Relaxed structures: R-3m Sb(0001) on Fm-3m Na2Te(111)

4 cells of Sb(0001) on 3 of Na2Te(111), with [11-20] along [1-21]; the film is strained by +2.2% and +2.2% in the plane and −2.9% along its normal. The learned potential PET-MAD placed the film on the substrate, for up to three pairs of terminations. DFT then relaxed up to 6 Å on each side of the interface, with the rest of the substrate held and the rest of the film rigid, and the same atoms of each slab alone.

The interface (Na30Sb32Te15), relaxed in r2SCAN+rVV10:
77
Lattice="0 8.8469 0 -7.6616 -4.4234 0 0 0 48" pbc="T T F"
Na -5.106 -2.946 7.003
Na -7.659 1.477 7.003
Na -2.552 1.477 7.003
Te -7.657 -1.472 7.872
Te -2.55 -1.472 7.872
Te -5.104 2.951 7.872
Na -7.655 -4.418 8.973
Na -5.101 0.006 8.973
Na -2.547 4.429 8.973
Na -5.112 2.946 11.035
Na -0.004 2.945 11.035
Na -2.558 7.369 11.035
Te -5.108 0 12.084
Te 0 0 12.084
Te -2.554 4.423 12.084
Na -5.108 -2.949 13.126
Na -2.554 1.475 13.126
Na 0 5.898 13.126
Na -5.108 0 15.212
Na 0 0 15.212
Na -2.554 4.423 15.212
Te -5.108 -2.949 16.254
Te -2.554 1.475 16.254
Te 0 5.898 16.254
Na -2.554 -1.475 17.297
Na -5.108 2.949 17.297
Na 0 2.949 17.297
Na -5.108 -2.949 19.382
Na -2.554 1.475 19.382
Na 0 5.898 19.382
Te -2.554 -1.474 20.425
Te -5.108 2.949 20.425
Te 0 2.949 20.425
Na -5.104 0 21.457
Na 0.001 0.001 21.484
Na -2.555 4.425 21.486
Na -0.006 2.96 23.549
Na -2.528 7.367 23.543
Na -5.114 2.962 23.551
Te -5.1 0.007 24.597
Te -7.658 4.423 24.638
Te -2.548 4.437 24.648
Na -5.092 -2.924 25.506
Na -2.55 1.465 25.507
Na -0.004 5.907 25.632
Sb -5.747 0.426 28.418
Sb -1.929 7.072 28.406
Sb -1.908 2.644 28.468
Sb -5.768 4.819 28.468
Sb -4.47 -1.786 29.917
Sb -0.649 0.424 29.94
Sb -4.455 2.637 29.943
Sb -0.644 4.886 29.927
Sb -7.025 -1.776 32.17
Sb -3.194 0.436 32.171
Sb -7.026 2.653 32.174
Sb -3.191 4.861 32.16
Sb -5.735 0.459 33.653
Sb -1.904 2.67 33.653
Sb -5.735 4.882 33.653
Sb -1.904 7.094 33.653
Sb -4.458 -1.753 35.849
Sb -0.627 0.459 35.849
Sb -4.458 2.67 35.849
Sb -0.627 4.882 35.849
Sb -7.014 -1.756 37.297
Sb -3.183 0.456 37.297
Sb -7.014 2.667 37.297
Sb -3.183 4.879 37.297
Sb -5.738 0.462 39.577
Sb -1.907 2.674 39.577
Sb -5.738 4.885 39.577
Sb -1.907 7.097 39.577
Sb -4.46 -1.752 41.029
Sb -0.629 0.46 41.029
Sb -4.46 2.671 41.029
Sb -0.629 4.883 41.029

The strained slab of R-3m Sb(0001) alone (Sb32), relaxed in r2SCAN+rVV10:
32
Lattice="0 8.8469 0 -7.6616 -4.4234 0 0 0 25.6" pbc="T T F"
Sb -5.762 0.412 6.485
Sb -1.931 2.624 6.486
Sb -5.762 4.835 6.486
Sb -1.931 7.047 6.485
Sb -4.479 -1.79 7.978
Sb -0.648 0.422 7.978
Sb -4.479 2.634 7.978
Sb -0.648 4.845 7.978
Sb -7.034 -1.791 10.23
Sb -3.203 0.421 10.23
Sb -7.034 2.633 10.23
Sb -3.203 4.844 10.23
Sb -5.749 0.435 11.708
Sb -1.918 2.647 11.708
Sb -5.749 4.859 11.708
Sb -1.918 7.071 11.708
Sb -4.472 -1.776 13.904
Sb -0.641 0.435 13.904
Sb -4.472 2.647 13.904
Sb -0.641 4.859 13.904
Sb -7.028 -1.779 15.352
Sb -3.197 0.432 15.352
Sb -7.028 2.644 15.352
Sb -3.197 4.856 15.352
Sb -5.751 0.439 17.632
Sb -1.921 2.65 17.632
Sb -5.751 4.862 17.632
Sb -1.921 7.074 17.632
Sb -4.473 -1.776 19.084
Sb -0.642 0.436 19.084
Sb -4.473 2.648 19.084
Sb -0.642 4.86 19.084
